Relaxed point defects in RbLiZnS2 (I-4m2)

Each is one defect in a periodic cell, named by the atoms that it adds and removes. Nearby atoms may have rearranged, and its site needn't be the most stable one. Unless it was free, the lattice is the bulk crystal's, which may come from another functional.

P in place of one S atom (Li12PRb12S23Zn12, charge -1), loosely relaxed in r2SCAN+rVV10:
60
Lattice="7.9224 -7.9224 0 9.903 1.9806 -6.7283 9.903 1.9806 6.7283" pbc="T T T"
Rb 17.83 -5.937 -6.661
Rb 13.87 -1.978 -6.717
S 15.831 -3.937 -4.703
S 11.899 -0.028 -4.702
Li 13.875 -3.979 -3.37
Li 21.776 -3.974 -3.363
Zn 11.879 -1.983 -3.379
Zn 15.85 -1.979 -3.382
Li 5.954 0.011 -3.365
Li 13.856 0.017 -3.371
Zn 11.878 -5.95 -3.348
Zn 15.953 -5.939 -3.253
Li 17.827 -3.966 -3.337
Li 9.903 0.009 -3.347
Zn 11.778 1.981 -3.253
Zn 15.853 1.987 -3.349
S 9.903 -2.032 -2.053
S 13.865 -1.981 -2.051
S 17.827 -1.931 -2.05
S 9.893 -5.954 -2.019
S 13.83 -5.946 -2.04
S 5.943 -1.984 -2.032
S 21.786 -1.978 -2.033
S 13.901 1.983 -2.04
S 17.837 1.989 -2.02
P 9.906 1.98 -1.915
Rb 7.929 -3.953 0.017
Rb 19.813 -3.953 0.003
Rb 23.776 -3.964 0.029
Rb 11.901 -3.95 -0.002
Rb 15.842 -3.946 0.002
Rb 3.964 0.011 0.029
Rb 7.923 -0.003 0.006
Rb 11.897 -0.008 0.001
Rb 15.838 -0.007 -0.003
Rb 19.806 -0.004 0.012
S 9.924 -5.913 2.027
S 13.877 -5.932 2.05
S 5.951 -1.96 2.036
S 9.916 -1.958 2.046
S 17.813 -2.003 2.05
S 21.779 -2.001 2.039
S 17.807 1.949 2.026
S 13.853 1.969 2.049
S 13.866 -1.982 2.056
S 9.904 1.978 2.081
Li 15.847 -5.939 3.388
Zn 9.899 -3.962 3.35
Zn 13.862 -3.965 3.379
Zn 17.818 -3.974 3.39
Li 7.929 -1.957 3.358
Li 11.885 -1.978 3.378
Li 15.844 -1.985 3.381
Li 19.801 -2.009 3.359
Zn 9.912 0.008 3.39
Zn 13.869 0.002 3.378
Zn 17.831 0.001 3.353
Li 11.883 1.974 3.387
S 15.836 -3.959 4.715
S 11.894 -0.005 4.714

P in place of one S atom (Li12PRb12S23Zn12, charge +1), relaxed in r2SCAN+rVV10:
60
Lattice="7.9224 -7.9224 0 9.903 1.9806 -6.7283 9.903 1.9806 6.7283" pbc="T T T"
S 12.076 -0.006 -4.905
S 15.83 -4.055 -4.628
Li 9.899 0.056 -4.231
Zn 11.983 -1.828 -3.462
Zn 15.844 -6.098 -3.356
Li 17.82 -4.044 -3.448
Zn 19.812 -2.058 -3.358
Li 13.932 -0.011 -3.359
Zn 11.885 1.808 -3.359
Zn 11.882 -5.892 -3.303
Li 13.858 -3.976 -3.313
Li 21.774 -4.023 -3.321
Zn 15.834 -2.052 -3.33
Li 17.845 -0.078 -3.306
Zn 15.855 1.946 -3.324
S 9.898 -1.054 -2.171
P 9.904 1.216 -2.084
S 13.862 -5.944 -2.009
S 9.891 -5.797 -1.99
S 17.824 -2.148 -2.014
S 13.832 -1.978 -2.017
S 21.776 -2.01 -2.029
S 5.962 -1.924 -2.02
S 13.869 1.924 -2.023
S 17.847 1.948 -2.043
Rb 19.81 -0.073 -0.101
Rb 19.832 -4.001 0.029
Rb 23.71 -3.92 -0.029
Rb 3.997 0.041 -0.014
Rb 15.817 -0.049 -0.043
Rb 7.882 -3.963 0.066
Rb 11.927 -3.967 0.074
Rb 15.828 -3.99 0.054
Rb 7.792 -0.011 0.205
Rb 12.02 -0.004 0.193
S 17.622 1.992 1.825
S 9.894 -6.047 2.085
S 13.853 -5.953 2.095
S 17.828 -5.892 2.08
S 5.979 -2.051 2.093
S 9.905 -2.035 2.057
S 13.892 -1.98 2.094
S 17.851 -1.876 2.107
S 21.752 -1.892 2.111
S 13.823 2.042 2.095
Li 19.799 -1.947 3.326
Zn 17.718 0.176 3.27
Li 15.846 -5.941 3.402
Zn 13.862 -3.97 3.4
Zn 17.813 -3.908 3.397
Li 11.885 -1.995 3.391
Li 15.855 -1.942 3.42
Zn 9.908 -0.007 3.357
Zn 13.861 0.028 3.394
Li 11.867 2.042 3.43
Li 15.774 2.026 3.375
S 15.847 -3.942 4.712
S 11.878 0.015 4.684
Rb 17.825 -5.877 6.637
Rb 13.919 -2.016 6.689

P in place of one S atom (Li12PRb12S23Zn12, charge +3), loosely relaxed in r2SCAN+rVV10:
60
Lattice="7.9224 -7.9224 0 9.903 1.9806 -6.7283 9.903 1.9806 6.7283" pbc="T T T"
S 12.096 -0.168 -4.939
S 15.793 -4.041 -4.517
Li 10.062 -1.165 -4.502
S 8.2 0.212 -4.526
Zn 11.899 1.749 -3.613
Li 21.735 -4.017 -3.356
Li 17.836 -3.95 -3.435
Zn 19.814 -2.033 -3.379
Zn 12.218 -1.887 -3.417
Zn 11.828 -5.866 -3.327
Li 9.916 -3.917 -3.342
Zn 15.851 -1.986 -3.275
Li 13.947 -0.008 -3.334
Li 17.832 -0.038 -3.315
Zn 15.812 1.971 -3.324
Li 13.782 -3.916 -3.222
Zn 7.757 -1.922 -3.233
Li 5.874 0.1 -3.194
Zn 15.573 -5.726 -2.999
P 9.562 0.843 -2.885
S 21.795 -2.017 -2.079
S 9.877 -1.142 -2.095
S 13.701 1.923 -2.072
S 9.877 -5.804 -2.011
S 17.842 -2.121 -2.003
S 5.914 -1.892 -1.951
S 17.817 1.986 -2.031
S 13.894 -1.951 -1.906
S 13.695 -5.88 -1.844
Rb 19.854 -0.078 -0.378
Rb 23.771 -3.907 -0.034
Rb 3.94 0.01 0.023
Rb 15.857 0.051 -0.01
Rb 7.857 -3.977 0.096
Rb 11.875 -3.937 0.146
Rb 19.894 -3.907 0.063
Rb 15.824 -3.872 0.161
Rb 7.792 0.026 0.214
Rb 12.009 0.046 0.184
S 9.84 -6.052 2.042
S 17.841 -5.859 2.015
S 13.834 -5.952 2.096
S 5.963 -2.031 2.113
S 9.887 -2.001 2.06
S 13.908 -1.935 2.087
S 21.749 -1.852 2.118
S 17.901 -1.747 2.114
S 13.959 2.082 2.081
Zn 9.901 0.038 3.333
Li 15.846 -5.925 3.375
Zn 13.877 -3.961 3.374
Zn 17.826 -3.904 3.389
Li 11.898 -1.97 3.356
Li 15.842 -1.928 3.424
Zn 13.856 0.051 3.367
Li 11.896 2.06 3.366
S 11.884 0.059 4.637
S 15.873 -3.925 4.68
Rb 17.857 -5.892 6.634
Rb 13.945 -2.044 6.645

P in place of one S atom (Li12PRb12S23Zn12, charge +2, atomic moments summing to 0.5 μB), relaxed in r2SCAN+rVV10:
60
Lattice="7.9224 -7.9224 0 9.903 1.9806 -6.7283 9.903 1.9806 6.7283" pbc="T T T"
S 12.087 0 -4.854
S 15.834 -4.074 -4.596
Li 9.894 -0.178 -4.378
Li 17.82 -3.977 -3.446
Zn 19.826 -2.045 -3.353
Zn 12.078 -1.855 -3.449
Zn 12.002 1.831 -3.35
Zn 15.746 -6.082 -3.347
Zn 11.87 -5.899 -3.3
Li 13.858 -3.98 -3.279
Li 21.797 -4.01 -3.303
Zn 15.845 -2.046 -3.312
Li 17.848 -0.077 -3.321
Li 5.834 0.036 -3.311
Li 13.971 -0.015 -3.303
Zn 15.872 1.947 -3.329
S 9.898 -1.013 -2.161
P 9.905 1.124 -2.239
S 17.857 1.947 -2.055
S 13.845 -5.948 -1.977
S 9.881 -5.808 -2.003
S 17.835 -2.137 -2.008
S 13.856 -1.984 -1.98
S 21.786 -2.007 -2.032
S 5.937 -1.938 -1.996
S 13.894 1.932 -1.99
Rb 19.815 -0.096 -0.159
Rb 23.728 -3.917 -0.036
Rb 3.974 0.033 -0.022
Rb 15.839 -0.039 -0.041
Rb 7.867 -3.986 0.066
Rb 11.92 -3.991 0.09
Rb 19.869 -3.956 0.051
Rb 15.804 -3.944 0.081
Rb 7.76 -0.022 0.201
Rb 12.048 -0.01 0.195
S 17.612 2.003 1.867
S 17.827 -5.9 2.027
S 9.904 -2.043 2.037
S 9.889 -6.074 2.12
S 13.846 -5.961 2.092
S 5.967 -2.06 2.098
S 13.893 -1.978 2.094
S 17.852 -1.863 2.111
S 21.761 -1.875 2.128
S 13.831 2.044 2.097
Li 19.797 -1.964 3.323
Zn 9.907 -0.011 3.333
Zn 17.621 0.144 3.269
Li 15.85 -5.947 3.381
Zn 13.868 -3.974 3.393
Zn 17.809 -3.922 3.379
Li 11.885 -1.996 3.38
Li 15.841 -1.959 3.43
Zn 13.844 0.02 3.395
Li 11.858 2.034 3.41
S 15.854 -3.957 4.698
S 11.863 0.014 4.675
Rb 17.823 -5.876 6.625
Rb 13.911 -2.017 6.678
